Relaxed structures from a DFT study of EtOH adsorbed on hydroxylated bixbyite In2O3(111), with 3.4 bridging OH per nm²

They can include metastable forms and reference structures, such as a clean host or a free molecule. Learned potentials proposed many of the starting structures, and made any amorphous part.

A slab (C2H18In48O79), relaxed in r2SCAN+rVV10 with the first 49 atoms held:
147
Lattice="14.3236 0 0 -7.1618 12.4046 0 0 0 32" pbc="T T F"
H 4.276 0.312 5.001
H 11.913 3.546 5
H 5.291 8.563 5
H 0.086 6.326 5.257
H -1.729 9.163 5.256
H 1.632 9.319 5.257
O 4.125 0.157 5.938
O 12.12 3.493 5.937
O 5.232 8.755 5.94
O -0.043 6.332 6.211
O 1.694 9.202 6.211
O -1.659 9.272 6.21
O 3.449 5.996 6.622
O -3.696 6.417 6.621
O 0.241 12.394 6.621
O 8.838 3.029 6.812
O 5.363 3.233 6.812
O 7.277 6.14 6.812
O 10.528 0.131 6.859
O 2.008 3.218 6.858
O 8.942 9.053 6.859
In -1.904 5.331 7.169
In 3.492 8.091 7.17
In -1.595 11.385 7.169
In 3.666 1.933 7.328
In 7.031 1.986 7.265
In 10.812 2.209 7.328
In 9.084 5.096 7.264
In 5.364 5.319 7.264
In 7 8.26 7.328
In -0.003 8.269 7.389
In 1.7 5.216 7.525
In -3.497 8.32 7.525
In 1.79 11.269 7.525
In 0.347 2.245 7.673
In -5.394 10.978 7.673
In 5.04 11.583 7.672
O 1.87 0.644 7.817
O 12.826 1.298 7.816
O 6.782 10.46 7.818
O -0.257 4.351 8.133
O 3.517 10.007 8.134
O -3.268 10.448 8.133
O 5.279 0.783 8.196
O 11.002 4.181 8.196
O 5.197 7.437 8.195
O -1.653 7.294 8.305
O 1.667 7.327 8.305
O -0.021 10.185 8.306
O 7.313 2.238 9.331
O 5.455 4.934 9.321
O 8.711 5.204 9.323
O 10.552 1.842 9.526
O 3.48 2.34 9.524
O 7.449 8.218 9.522
O 1.934 4.88 9.695
O -3.906 8.282 9.688
O 1.959 11.645 9.689
O -5.56 11.138 9.848
O 5.262 11.648 9.848
O 0.294 2.03 9.853
In 2.055 0.871 10.161
In 5.416 1.275 10.206
In 12.54 1.347 10.165
In 10.5 4.045 10.203
In 5.576 7.072 10.196
In 6.886 10.187 10.167
In -0.005 4.154 10.335
In -3.579 10.329 10.313
In 3.572 10.335 10.313
In 7.16 4.128 10.364
In 8.902 6.983 10.449
In 8.761 1.194 10.462
In 3.818 4.215 10.451
In 1.777 6.92 10.464
In -2.061 7.386 10.46
In 0.268 10.482 10.454
O -0.308 6.252 10.806
O 1.892 9.028 10.767
O -1.604 9.527 10.778
O -1.932 3.383 10.942
O 5.195 9.039 10.946
O -3.267 12.381 10.948
O 6.872 0.039 11.135
O 10.821 5.934 11.112
O 3.785 6.414 11.1
O 5.593 3.037 11.372
O 8.888 3.326 11.378
O 6.989 6.024 11.373
O 12.644 0.943 12.315
O 1.649 0.975 12.306
O 7.181 10.487 12.312
O 9.004 7.488 12.45
O 9.127 0.841 12.464
O 0.257 3.963 12.541
O 3.317 4.075 12.461
O -3.883 10.196 12.494
O 3.602 10.659 12.493
O 1.544 6.945 12.737
O -1.898 7.627 12.821
O 0.371 10.19 12.812
In 2.107 9.062 12.949
In -0.372 6.072 13.035
In -1.765 9.687 12.956
In -1.717 3.052 13.102
In 5.36 9.419 13.107
In -3.675 12.335 13.109
In 14.317 0.001 13.213
In 3.54 6.069 13.27
In 10.612 6.335 13.306
In 0.169 12.399 13.327
In 1.89 2.911 13.434
In 5.238 3.154 13.44
In 7.27 6.289 13.443
In 10.827 0.167 13.468
In 8.958 2.947 13.452
In 8.744 9.296 13.459
O -2.097 5.029 13.719
O 3.797 8.14 13.775
O -1.785 11.611 13.777
O 7.048 2.111 13.893
O 8.926 5.042 13.896
O 5.463 5.225 13.894
O 3.671 1.838 14.04
O 6.904 8.299 14.041
O 10.88 2.25 14.056
O 0.045 1.928 14.414
O -5.5 11.411 14.401
O 5.462 11.459 14.405
O -4.167 8.111 14.719
O 1.92 11.899 14.706
O 2.313 4.734 14.829
H 1.127 5.654 15.16
O 0.304 6.255 15.18
H -0.075 1.915 15.37
H 5.522 11.329 15.357
H -5.42 11.524 15.354
H 2.857 4.521 15.595
H -4.403 7.916 15.631
H 1.854 12.108 15.642
H -2.009 7.381 15.78
H -1.155 5.046 16.03
C -0.533 5.906 16.296
C -1.397 7.095 16.638
H -0.782 7.951 16.923
H 0.118 5.638 17.134
H -2.066 6.855 17.467

A slab (C2H18In48O79), relaxed in r2SCAN+rVV10 with the first 49 atoms held:
147
Lattice="14.3236 0 0 -7.1618 12.4046 0 0 0 32" pbc="T T F"
H 4.276 0.312 5.001
H 11.913 3.546 5
H 5.291 8.563 5
H 0.086 6.326 5.257
H -1.729 9.163 5.256
H 1.632 9.319 5.257
O 4.125 0.157 5.938
O 12.12 3.493 5.937
O 5.232 8.755 5.94
O -0.043 6.332 6.211
O 1.694 9.202 6.211
O -1.659 9.272 6.21
O 3.449 5.996 6.622
O -3.696 6.417 6.621
O 0.241 12.394 6.621
O 8.838 3.029 6.812
O 5.363 3.233 6.812
O 7.277 6.14 6.812
O 10.528 0.131 6.859
O 2.008 3.218 6.858
O 8.942 9.053 6.859
In -1.904 5.331 7.169
In 3.492 8.091 7.17
In -1.595 11.385 7.169
In 3.666 1.933 7.328
In 7.031 1.986 7.265
In 10.812 2.209 7.328
In 9.084 5.096 7.264
In 5.364 5.319 7.264
In 7 8.26 7.328
In -0.003 8.269 7.389
In 1.7 5.216 7.525
In -3.497 8.32 7.525
In 1.79 11.269 7.525
In 0.347 2.245 7.673
In -5.394 10.978 7.673
In 5.04 11.583 7.672
O 1.87 0.644 7.817
O 12.826 1.298 7.816
O 6.782 10.46 7.818
O -0.257 4.351 8.133
O 3.517 10.007 8.134
O -3.268 10.448 8.133
O 5.279 0.783 8.196
O 11.002 4.181 8.196
O 5.197 7.437 8.195
O -1.653 7.294 8.305
O 1.667 7.327 8.305
O -0.021 10.185 8.306
O 7.318 2.254 9.322
O 5.458 4.941 9.323
O 8.724 5.213 9.33
O 10.553 1.845 9.525
O 3.478 2.343 9.523
O 7.448 8.218 9.525
O 1.936 4.881 9.688
O -3.908 8.279 9.688
O 1.965 11.64 9.696
O 0.291 2.021 9.848
O -5.561 11.14 9.849
O 5.252 11.647 9.853
In 2.055 0.872 10.168
In 5.408 1.291 10.198
In 12.538 1.346 10.161
In 10.506 4.053 10.205
In 5.563 7.073 10.204
In 6.883 10.188 10.165
In 0.002 4.14 10.313
In -3.581 10.333 10.309
In 3.565 10.325 10.336
In 7.163 4.137 10.365
In 3.819 4.22 10.45
In 8.76 1.199 10.452
In 1.791 6.93 10.461
In 8.903 6.99 10.461
In -2.057 7.395 10.451
In 0.28 10.48 10.466
O -0.292 6.253 10.775
O 1.9 9.016 10.808
O -1.607 9.529 10.761
O -1.932 3.386 10.949
O 5.195 9.044 10.941
O -3.267 12.385 10.948
O 6.871 0.065 11.104
O 10.849 5.932 11.134
O 3.768 6.402 11.107
O 5.607 3.04 11.374
O 8.891 3.326 11.373
O 6.995 6.036 11.377
O 12.652 0.943 12.307
O 1.648 0.979 12.313
O 7.183 10.481 12.315
O 9.132 0.836 12.461
O 0.268 3.945 12.494
O 3.332 4.056 12.452
O 9.03 7.484 12.462
O -3.876 10.197 12.489
O 3.596 10.65 12.543
O 1.495 6.957 12.82
O -1.856 7.631 12.811
O 0.369 10.257 12.75
In -1.755 9.701 12.935
In -0.351 6.032 12.951
In 2.102 9.051 13.041
In -1.688 3.055 13.109
In 5.378 9.394 13.107
In -3.68 12.341 13.109
In 7.161 12.401 13.214
In 7.294 0.03 13.273
In 3.528 6.026 13.309
In -3.665 6.351 13.326
In 10.854 0.183 13.434
In 8.967 2.96 13.441
In 5.238 3.153 13.444
In 1.897 2.929 13.463
In 7.287 6.286 13.451
In 8.764 9.293 13.467
O 3.863 8.069 13.69
O -2.005 5.054 13.779
O -1.792 11.62 13.78
O 7.062 2.119 13.894
O 8.967 5.049 13.894
O 5.493 5.208 13.895
O 3.68 1.832 14.044
O 10.891 2.261 14.041
O 6.939 8.299 14.057
O 0.027 1.94 14.402
O -5.492 11.408 14.404
O 5.467 11.484 14.41
O 2.211 4.755 14.714
O -4.102 8.12 14.712
O 1.88 12.046 14.829
H -0.315 9.207 15.186
O 1.739 9.541 15.241
H 1.753 10.559 15.196
H -0.112 1.949 15.355
H 0.99 7.031 15.423
H 5.525 11.368 15.365
H -5.412 11.524 15.356
H 8.971 0.221 15.595
H 2.476 4.673 15.635
H -4.296 7.937 15.636
C 0.538 9.091 15.873
C 0.701 7.647 16.279
H -0.233 7.257 16.69
H 0.338 9.728 16.74
H 1.486 7.547 17.03

A slab (C2H18In48O79), relaxed in r2SCAN+rVV10 with the first 49 atoms held:
147
Lattice="14.3236 0 0 -7.1618 12.4046 0 0 0 32" pbc="T T F"
H 4.276 0.312 5.001
H 11.913 3.546 5
H 5.291 8.563 5
H 0.086 6.326 5.257
H -1.729 9.163 5.256
H 1.632 9.319 5.257
O 4.125 0.157 5.938
O 12.12 3.493 5.937
O 5.232 8.755 5.94
O -0.043 6.332 6.211
O 1.694 9.202 6.211
O -1.659 9.272 6.21
O 3.449 5.996 6.622
O -3.696 6.417 6.621
O 0.241 12.394 6.621
O 8.838 3.029 6.812
O 5.363 3.233 6.812
O 7.277 6.14 6.812
O 10.528 0.131 6.859
O 2.008 3.218 6.858
O 8.942 9.053 6.859
In -1.904 5.331 7.169
In 3.492 8.091 7.17
In -1.595 11.385 7.169
In 3.666 1.933 7.328
In 7.031 1.986 7.265
In 10.812 2.209 7.328
In 9.084 5.096 7.264
In 5.364 5.319 7.264
In 7 8.26 7.328
In -0.003 8.269 7.389
In 1.7 5.216 7.525
In -3.497 8.32 7.525
In 1.79 11.269 7.525
In 0.347 2.245 7.673
In -5.394 10.978 7.673
In 5.04 11.583 7.672
O 1.87 0.644 7.817
O 12.826 1.298 7.816
O 6.782 10.46 7.818
O -0.257 4.351 8.133
O 3.517 10.007 8.134
O -3.268 10.448 8.133
O 5.279 0.783 8.196
O 11.002 4.181 8.196
O 5.197 7.437 8.195
O -1.653 7.294 8.305
O 1.667 7.327 8.305
O -0.021 10.185 8.306
O 7.313 2.246 9.329
O 5.447 4.945 9.329
O 8.719 5.213 9.329
O 10.551 1.843 9.527
O 3.484 2.345 9.523
O 7.447 8.216 9.527
O 1.94 4.881 9.693
O -3.908 8.273 9.686
O 1.958 11.645 9.691
O 0.288 2.024 9.844
O -5.56 11.14 9.846
O 5.262 11.648 9.848
In 2.055 0.876 10.155
In 5.418 1.282 10.204
In 12.536 1.346 10.173
In 10.5 4.051 10.207
In 5.561 7.072 10.207
In 6.887 10.184 10.173
In -0.005 4.14 10.312
In -3.581 10.324 10.304
In 3.574 10.338 10.315
In 7.16 4.136 10.366
In 8.76 1.199 10.464
In 3.817 4.216 10.464
In 1.785 6.926 10.456
In 8.9 6.989 10.471
In -2.059 7.39 10.455
In 0.267 10.487 10.454
O -0.293 6.252 10.773
O 1.891 9.026 10.777
O -1.601 9.527 10.77
O 5.19 9.037 10.95
O -3.266 12.379 10.934
O -1.937 3.387 10.95
O 6.874 0.046 11.133
O 10.838 5.932 11.136
O 3.763 6.417 11.136
O 5.601 3.037 11.379
O 8.884 3.328 11.377
O 6.993 6.034 11.378
O 12.659 0.946 12.319
O 1.66 1.01 12.291
O 7.184 10.485 12.311
O 9.128 0.847 12.468
O 0.261 3.952 12.488
O 3.338 4.055 12.473
O 9.02 7.492 12.474
O -3.875 10.175 12.469
O 3.606 10.668 12.491
O 1.491 6.979 12.807
O -1.862 7.621 12.805
O 0.365 10.205 12.812
In -0.349 6.033 12.955
In 2.11 9.091 12.956
In -1.77 9.686 12.95
In -1.696 3.055 13.116
In 5.365 9.421 13.114
In -3.701 12.317 13.072
In 0.016 0.002 13.217
In 7.327 0.001 13.324
In 3.5 6.054 13.33
In 10.65 6.35 13.331
In 5.238 3.173 13.448
In 10.838 0.177 13.468
In 1.882 2.937 13.46
In 8.959 2.952 13.451
In 7.285 6.296 13.452
In 8.755 9.309 13.485
O -2.008 5.056 13.777
O 3.786 8.143 13.773
O -1.8 11.62 13.765
O 7.043 2.116 13.904
O 8.955 5.048 13.892
O 5.47 5.239 13.893
O 10.888 2.268 14.04
O 6.912 8.306 14.046
O 3.679 1.822 14.073
O 0.053 1.944 14.405
O -5.484 11.433 14.357
O 5.465 11.462 14.399
O 2.183 4.778 14.696
O -4.097 8.14 14.699
O 1.922 11.905 14.702
H -5.223 11.782 15.241
H -0.022 1.915 15.365
H 5.548 11.341 15.351
H 3.302 1.077 15.563
H 2.341 4.749 15.643
H -4.208 8.016 15.646
H 1.861 12.091 15.643
H 5.608 1.019 16.102
H -2.872 11.325 16.223
O 2.929 0.493 16.278
C -3.139 12.177 16.862
C 5.236 0.654 17.063
H 6.039 0.088 17.542
H 4.995 1.511 17.695
H -3.506 11.789 17.815
